Relaxed structures from a DFT study of 1,5-cyclooctadiene adsorbed on bare Cu(111)

They can include metastable forms and reference structures, such as a clean host or a free molecule. Learned potentials proposed many of the starting structures, and made any amorphous part.

A slab (C8Cu64H12), relaxed in r2SCAN+rVV10 with the first 32 atoms held:
84
Lattice="10.07 0 0 -5.035 8.7209 0 0 0 27" pbc="T T F"
Cu 0 1.454 5
Cu 2.518 1.454 5
Cu 5.035 1.454 5
Cu 7.553 1.454 5
Cu -1.259 3.634 5
Cu 1.259 3.634 5
Cu 3.776 3.634 5
Cu 6.294 3.634 5
Cu -2.518 5.814 5
Cu 0 5.814 5
Cu 2.518 5.814 5
Cu 5.035 5.814 5
Cu -3.776 7.994 5
Cu -1.259 7.994 5
Cu 1.259 7.994 5
Cu 3.776 7.994 5
Cu 1.259 0.727 7.056
Cu 3.776 0.727 7.056
Cu 6.294 0.727 7.056
Cu 8.811 0.727 7.056
Cu 0 2.907 7.056
Cu 2.518 2.907 7.056
Cu 5.035 2.907 7.056
Cu 7.553 2.907 7.056
Cu -1.259 5.087 7.056
Cu 1.259 5.087 7.056
Cu 3.776 5.087 7.056
Cu 6.294 5.087 7.056
Cu -2.518 7.267 7.056
Cu 0 7.267 7.056
Cu 2.518 7.267 7.056
Cu 5.035 7.267 7.056
Cu 2.481 0.02 9.091
Cu 4.995 0.021 9.093
Cu 7.513 0.02 9.096
Cu 10.034 0.019 9.091
Cu 1.221 2.21 9.109
Cu 3.74 2.21 9.108
Cu 6.256 2.2 9.091
Cu 8.771 2.203 9.09
Cu -0.03 4.378 9.108
Cu 2.48 4.375 9.13
Cu 4.989 4.377 9.105
Cu 7.514 4.386 9.084
Cu -1.297 6.561 9.091
Cu 1.218 6.563 9.092
Cu 3.736 6.562 9.092
Cu 6.258 6.561 9.088
Cu -0.06 1.473 11.103
Cu 2.479 1.464 11.108
Cu 4.996 1.473 11.123
Cu 7.503 1.479 11.131
Cu -1.323 3.663 11.108
Cu 6.26 3.657 11.108
Cu -2.566 5.842 11.125
Cu -0.054 5.849 11.124
Cu 4.994 5.85 11.102
Cu 2.459 5.86 11.112
Cu -3.825 8.018 11.122
Cu -1.304 8.017 11.129
Cu 1.207 8.026 11.131
Cu 3.728 8.025 11.127
Cu 1.204 3.662 11.19
Cu 3.733 3.655 11.19
H 0.182 2.195 13.365
H 4.736 5.064 13.369
H 2.362 1.167 13.472
H 2.554 6.09 13.482
H 5.035 2.826 13.746
H -0.114 4.434 13.752
C 0.976 2.69 13.932
C 3.942 4.567 13.934
C 4.131 3.261 14.173
C 0.788 3.995 14.177
C 2.056 1.752 14.358
C 2.862 5.502 14.366
H 1.611 1.005 15.03
C 3.311 2.327 15.021
C 1.61 4.923 15.029
H 3.308 6.246 15.039
H 3.947 1.479 15.288
H 0.975 5.769 15.304
H 3.04 2.806 15.962
H 1.884 4.437 15.966

A slab (C8Cu64H12), relaxed in r2SCAN+rVV10 with the first 32 atoms held:
84
Lattice="10.07 0 0 -5.035 8.7209 0 0 0 27" pbc="T T F"
Cu 0 1.454 5
Cu 2.518 1.454 5
Cu 5.035 1.454 5
Cu 7.553 1.454 5
Cu -1.259 3.634 5
Cu 1.259 3.634 5
Cu 3.776 3.634 5
Cu 6.294 3.634 5
Cu -2.518 5.814 5
Cu 0 5.814 5
Cu 2.518 5.814 5
Cu 5.035 5.814 5
Cu -3.776 7.994 5
Cu -1.259 7.994 5
Cu 1.259 7.994 5
Cu 3.776 7.994 5
Cu 1.259 0.727 7.056
Cu 3.776 0.727 7.056
Cu 6.294 0.727 7.056
Cu 8.811 0.727 7.056
Cu 0 2.907 7.056
Cu 2.518 2.907 7.056
Cu 5.035 2.907 7.056
Cu 7.553 2.907 7.056
Cu -1.259 5.087 7.056
Cu 1.259 5.087 7.056
Cu 3.776 5.087 7.056
Cu 6.294 5.087 7.056
Cu -2.518 7.267 7.056
Cu 0 7.267 7.056
Cu 2.518 7.267 7.056
Cu 5.035 7.267 7.056
Cu 2.479 0.021 9.091
Cu 4.994 0.041 9.124
Cu 7.515 0.022 9.091
Cu 10.034 0.023 9.095
Cu 1.223 2.205 9.088
Cu 3.756 2.192 9.133
Cu 6.235 2.191 9.133
Cu 8.774 2.203 9.09
Cu -0.038 4.382 9.09
Cu 2.478 4.381 9.089
Cu 4.998 4.383 9.09
Cu 7.518 4.382 9.09
Cu -1.294 6.559 9.089
Cu 1.218 6.561 9.087
Cu 3.738 6.561 9.092
Cu 6.257 6.562 9.096
Cu -0.046 1.483 11.127
Cu 2.447 1.473 11.106
Cu 7.524 1.482 11.105
Cu -1.303 3.663 11.124
Cu 1.206 3.663 11.119
Cu 3.722 3.688 11.101
Cu 6.257 3.682 11.105
Cu -2.565 5.841 11.131
Cu -0.048 5.838 11.125
Cu 2.466 5.847 11.125
Cu 4.988 5.853 11.124
Cu -3.829 8.021 11.133
Cu -1.324 8 11.099
Cu 1.22 8.005 11.101
Cu 3.734 8.018 11.122
Cu 4.986 1.478 11.328
H 3.759 3.842 13.289
H 3.318 1.359 13.521
H 0.056 8.634 13.505
H 7.378 0.367 13.633
H 7.203 2.1 13.619
C 5.352 0.963 13.653
C 4.295 1.818 13.687
H 6.279 3.813 13.815
C 6.787 1.188 14.052
C 4.212 3.251 14.107
C 5.496 3.939 14.569
H 5.299 5.014 14.597
H 3.464 3.301 14.909
C 7.005 1.191 15.568
H 8.083 1.102 15.753
C 5.916 3.495 15.944
H 6.571 0.277 15.995
C 6.499 2.364 16.344
H 5.646 4.191 16.736
H 6.659 2.264 17.416

A slab (C8Cu64H12), relaxed in r2SCAN+rVV10 with the first 32 atoms held:
84
Lattice="10.07 0 0 -5.035 8.7209 0 0 0 27" pbc="T T F"
Cu 0 1.454 5
Cu 2.518 1.454 5
Cu 5.035 1.454 5
Cu 7.553 1.454 5
Cu -1.259 3.634 5
Cu 1.259 3.634 5
Cu 3.776 3.634 5
Cu 6.294 3.634 5
Cu -2.518 5.814 5
Cu 0 5.814 5
Cu 2.518 5.814 5
Cu 5.035 5.814 5
Cu -3.776 7.994 5
Cu -1.259 7.994 5
Cu 1.259 7.994 5
Cu 3.776 7.994 5
Cu 1.259 0.727 7.056
Cu 3.776 0.727 7.056
Cu 6.294 0.727 7.056
Cu 8.811 0.727 7.056
Cu 0 2.907 7.056
Cu 2.518 2.907 7.056
Cu 5.035 2.907 7.056
Cu 7.553 2.907 7.056
Cu -1.259 5.087 7.056
Cu 1.259 5.087 7.056
Cu 3.776 5.087 7.056
Cu 6.294 5.087 7.056
Cu -2.518 7.267 7.056
Cu 0 7.267 7.056
Cu 2.518 7.267 7.056
Cu 5.035 7.267 7.056
Cu 2.485 0.026 9.129
Cu 4.989 0.019 9.108
Cu 7.515 0.024 9.088
Cu 10.033 0.02 9.09
Cu 1.229 2.197 9.105
Cu 3.73 2.201 9.109
Cu 6.257 2.203 9.091
Cu 8.773 2.205 9.088
Cu -0.041 4.379 9.084
Cu 2.481 4.383 9.092
Cu 4.998 4.381 9.096
Cu 7.515 4.382 9.093
Cu -1.298 6.571 9.108
Cu 1.221 6.56 9.089
Cu 3.739 6.561 9.097
Cu 6.256 6.559 9.093
Cu -0.062 1.483 11.101
Cu 4.996 1.497 11.109
Cu 7.506 1.482 11.122
Cu -1.308 3.662 11.125
Cu 1.206 3.677 11.108
Cu 3.728 3.674 11.125
Cu 6.247 3.665 11.131
Cu -2.57 5.833 11.124
Cu -0.043 5.829 11.108
Cu 2.47 5.843 11.13
Cu 4.983 5.838 11.133
Cu -3.839 8.005 11.111
Cu 1.223 8.017 11.102
Cu 3.723 8.021 11.125
Cu 2.469 1.489 11.189
Cu -1.306 8.016 11.189
H 0.691 1.623 13.365
H 0.44 7.862 13.368
H 5.253 1.543 13.467
H -4.116 7.941 13.469
H 2.47 3.013 13.745
H -1.341 6.474 13.754
C 1.523 1.188 13.928
C -0.391 8.298 13.931
C 2.554 2.012 14.169
C -1.421 7.476 14.177
C 4.904 0.984 14.355
C -3.771 8.503 14.355
H 5.775 0.98 15.025
C 3.773 1.776 15.017
C -2.64 7.717 15.024
H -4.644 8.508 15.023
H 4.183 2.753 15.286
H -3.05 6.742 15.299
H 3.497 1.299 15.958
H -2.364 8.201 15.961

A slab (C8Cu64H12), relaxed in r2SCAN+rVV10 with the first 32 atoms held:
84
Lattice="10.07 0 0 -5.035 8.7209 0 0 0 27" pbc="T T F"
Cu 0 1.454 5
Cu 2.518 1.454 5
Cu 5.035 1.454 5
Cu 7.553 1.454 5
Cu -1.259 3.634 5
Cu 1.259 3.634 5
Cu 3.776 3.634 5
Cu 6.294 3.634 5
Cu -2.518 5.814 5
Cu 0 5.814 5
Cu 2.518 5.814 5
Cu 5.035 5.814 5
Cu -3.776 7.994 5
Cu -1.259 7.994 5
Cu 1.259 7.994 5
Cu 3.776 7.994 5
Cu 1.259 0.727 7.056
Cu 3.776 0.727 7.056
Cu 6.294 0.727 7.056
Cu 8.811 0.727 7.056
Cu 0 2.907 7.056
Cu 2.518 2.907 7.056
Cu 5.035 2.907 7.056
Cu 7.553 2.907 7.056
Cu -1.259 5.087 7.056
Cu 1.259 5.087 7.056
Cu 3.776 5.087 7.056
Cu 6.294 5.087 7.056
Cu -2.518 7.267 7.056
Cu 0 7.267 7.056
Cu 2.518 7.267 7.056
Cu 5.035 7.267 7.056
Cu 2.48 0.024 9.101
Cu 4.998 0.024 9.104
Cu 7.518 0.023 9.095
Cu 10.033 0.023 9.094
Cu 1.221 2.204 9.096
Cu 3.741 2.201 9.104
Cu 6.256 2.201 9.106
Cu 8.773 2.202 9.098
Cu -0.036 4.382 9.088
Cu 2.477 4.384 9.091
Cu 4.999 4.383 9.1
Cu 7.514 4.38 9.099
Cu -1.295 6.564 9.096
Cu 1.221 6.561 9.091
Cu 3.738 6.563 9.095
Cu 6.256 6.563 9.095
Cu -0.046 1.481 11.131
Cu 2.462 1.488 11.13
Cu 4.983 1.481 11.14
Cu 7.513 1.474 11.133
Cu -1.296 3.664 11.118
Cu 1.209 3.665 11.13
Cu 3.718 3.672 11.115
Cu 6.248 3.665 11.129
Cu -2.564 5.844 11.123
Cu -0.044 5.838 11.123
Cu 2.471 5.842 11.129
Cu 4.986 5.85 11.124
Cu -3.829 8.022 11.127
Cu -1.308 8.017 11.122
Cu 1.225 8.013 11.113
Cu 3.734 8.021 11.132
H 6.449 3.853 13.364
H -1.28 8.013 13.394
H 4.06 3.818 13.578
H 1.11 8.046 13.565
H 7.73 1.993 13.74
H 2.481 1.155 13.788
C 4.226 0.075 14
C 5.986 3.07 13.979
C 6.749 1.996 14.22
C 3.469 1.15 14.251
C 4.616 3.429 14.449
C 0.57 8.438 14.445
C 6.463 0.809 15.096
C 3.773 2.339 15.12
H 4.695 4.289 15.127
H 0.505 7.58 15.128
H 7.419 0.351 15.363
H 2.823 2.797 15.406
H 6.008 1.123 16.035
H 4.248 2.027 16.05

A slab (C8Cu64H12), relaxed in rev-vdW-DF2 with the first 32 atoms held:
84
Lattice="10.204 0 0 -5.102 8.8369 0 0 0 27.3591" pbc="T T F"
Cu 0 1.473 5.066
Cu 2.551 1.473 5.066
Cu 5.102 1.473 5.066
Cu 7.653 1.473 5.066
Cu -1.276 3.682 5.066
Cu 1.276 3.682 5.066
Cu 3.826 3.682 5.066
Cu 6.378 3.682 5.066
Cu -2.551 5.891 5.066
Cu 0 5.891 5.066
Cu 2.551 5.891 5.066
Cu 5.102 5.891 5.066
Cu -3.826 8.1 5.066
Cu -1.276 8.1 5.066
Cu 1.276 8.1 5.066
Cu 3.826 8.1 5.066
Cu 1.276 0.737 7.15
Cu 3.826 0.737 7.15
Cu 6.378 0.737 7.15
Cu 8.928 0.737 7.15
Cu 0 2.946 7.15
Cu 2.551 2.946 7.15
Cu 5.102 2.946 7.15
Cu 7.653 2.946 7.15
Cu -1.276 5.155 7.15
Cu 1.276 5.155 7.15
Cu 3.826 5.155 7.15
Cu 6.378 5.155 7.15
Cu -2.551 7.364 7.15
Cu 0 7.364 7.15
Cu 2.552 7.364 7.15
Cu 5.102 7.364 7.15
Cu 2.517 0.018 9.211
Cu 5.066 0.018 9.213
Cu 7.617 0.019 9.216
Cu 10.17 0.017 9.21
Cu 1.241 2.235 9.223
Cu 3.793 2.234 9.223
Cu 6.343 2.227 9.211
Cu 8.891 2.229 9.209
Cu -0.028 4.436 9.224
Cu 2.516 4.433 9.239
Cu 5.061 4.434 9.22
Cu 7.617 4.442 9.205
Cu -1.31 6.646 9.212
Cu 1.238 6.648 9.212
Cu 3.79 6.647 9.211
Cu 6.346 6.646 9.209
Cu -0.052 1.491 11.252
Cu 2.515 1.483 11.259
Cu 5.066 1.491 11.273
Cu 7.609 1.495 11.28
Cu -1.33 3.707 11.259
Cu 1.23 3.708 11.32
Cu 3.786 3.699 11.317
Cu 6.345 3.703 11.26
Cu -2.593 5.915 11.276
Cu -0.047 5.921 11.274
Cu 2.503 5.93 11.263
Cu 5.066 5.921 11.253
Cu -3.869 8.122 11.274
Cu -1.316 8.121 11.28
Cu 1.231 8.127 11.282
Cu 3.784 8.126 11.278
H 0.133 2.365 13.627
H 4.837 4.911 13.635
H 2.248 1.201 13.764
H 2.726 6.08 13.758
H -0.029 4.625 14.036
H 4.995 2.652 14.054
C 0.945 2.804 14.228
C 4.022 4.476 14.234
C 4.129 3.161 14.496
C 0.837 4.12 14.483
C 1.962 1.793 14.66
C 3.004 5.489 14.658
H 1.46 1.061 15.321
C 3.243 2.288 15.35
C 1.716 4.998 15.338
H 3.502 6.221 15.322
H 3.823 1.396 15.636
H 1.134 5.891 15.614
H 2.986 2.792 16.291
H 1.965 4.498 16.285

A slab (C8Cu64H12), relaxed in vdW-DF2 with the first 32 atoms held:
84
Lattice="10.6168 0 0 -5.3084 9.1944 0 0 0 28.4661" pbc="T T F"
Cu 0 1.533 5.271
Cu 2.655 1.533 5.271
Cu 5.308 1.533 5.271
Cu 7.963 1.533 5.271
Cu -1.327 3.831 5.271
Cu 1.327 3.831 5.271
Cu 3.981 3.831 5.271
Cu 6.636 3.831 5.271
Cu -2.655 6.13 5.271
Cu 0 6.13 5.271
Cu 2.655 6.13 5.271
Cu 5.308 6.13 5.271
Cu -3.981 8.428 5.271
Cu -1.327 8.428 5.271
Cu 1.327 8.428 5.271
Cu 3.981 8.428 5.271
Cu 1.327 0.766 7.439
Cu 3.981 0.766 7.439
Cu 6.636 0.766 7.439
Cu 9.289 0.766 7.439
Cu 0 3.065 7.439
Cu 2.655 3.065 7.439
Cu 5.308 3.065 7.439
Cu 7.963 3.065 7.439
Cu -1.327 5.363 7.439
Cu 1.327 5.363 7.439
Cu 3.981 5.363 7.439
Cu 6.636 5.363 7.439
Cu -2.655 7.662 7.439
Cu 0 7.662 7.439
Cu 2.655 7.662 7.439
Cu 5.308 7.662 7.439
Cu 2.632 0.013 9.586
Cu 5.284 0.014 9.587
Cu 7.938 0.015 9.589
Cu 10.595 0.014 9.585
Cu 1.304 2.315 9.591
Cu 3.959 2.314 9.59
Cu 6.613 2.311 9.586
Cu 9.265 2.313 9.585
Cu -0.022 4.612 9.59
Cu 2.632 4.611 9.594
Cu 5.285 4.61 9.588
Cu 7.94 4.614 9.583
Cu -1.351 6.911 9.587
Cu 1.301 6.913 9.584
Cu 3.959 6.912 9.584
Cu 6.616 6.912 9.585
Cu -0.026 1.546 11.731
Cu 2.636 1.542 11.734
Cu 5.289 1.546 11.743
Cu 7.94 1.547 11.748
Cu -1.355 3.847 11.736
Cu 3.961 3.846 11.748
Cu 6.62 3.843 11.733
Cu 1.304 3.852 11.747
Cu -2.676 6.145 11.745
Cu -0.027 6.15 11.742
Cu 5.291 6.15 11.724
Cu 2.627 6.157 11.724
Cu -4.003 8.444 11.745
Cu -1.349 8.443 11.749
Cu 1.302 8.446 11.747
Cu 3.959 8.446 11.742
H 0.463 2.894 14.49
H 5.039 5.555 14.464
H 2.594 1.783 14.622
H 2.905 6.651 14.662
H 5.292 3.306 14.89
H 0.226 5.136 14.966
C 1.236 3.337 15.116
C 4.281 5.097 15.098
C 4.436 3.789 15.356
C 1.088 4.639 15.407
C 2.299 2.34 15.524
C 3.226 6.083 15.547
H 1.836 1.59 16.18
C 3.585 2.869 16.217
H 3.704 6.826 16.201
C 1.962 5.538 16.267
H 4.191 1.997 16.478
H 1.363 6.404 16.564
H 3.321 3.344 17.162
H 2.253 5.041 17.192

The free adsorbate (C8H12), relaxed in rev-vdW-DF2:
20
C8H12
C 0.619 1.593 0.559
C -0.694 1.527 0.3
C -1.432 0.581 -0.612
C -1.756 -0.771 0.051
C -0.605 -1.607 0.534
C 0.701 -1.534 0.245
C 1.416 -0.565 -0.661
C 1.757 0.77 0.027
H 0.933 2.365 1.271
H -1.331 2.236 0.84
H -2.389 1.046 -0.896
H -0.89 0.421 -1.552
H -2.368 -1.374 -0.646
H -2.417 -0.584 0.917
H -0.902 -2.396 1.235
H 1.351 -2.255 0.752
H 0.851 -0.382 -1.583
H 2.365 -1.023 -0.981
H 2.438 0.561 0.872
H 2.352 1.39 -0.67

The free adsorbate (C8H12), relaxed in vdW-DF2:
20
C8H12
C 0.617 1.613 0.56
C -0.696 1.549 0.302
C -1.443 0.591 -0.609
C -1.764 -0.779 0.053
C -0.603 -1.627 0.535
C 0.703 -1.556 0.247
C 1.427 -0.575 -0.659
C 1.765 0.778 0.029
H 0.937 2.383 1.259
H -1.329 2.259 0.829
H -2.398 1.05 -0.881
H -0.909 0.434 -1.545
H -2.367 -1.371 -0.649
H -2.42 -0.6 0.914
H -0.906 -2.413 1.223
H 1.349 -2.277 0.741
H 0.87 -0.396 -1.577
H 2.375 -1.027 -0.966
H 2.442 0.577 0.869
H 2.351 1.388 -0.673
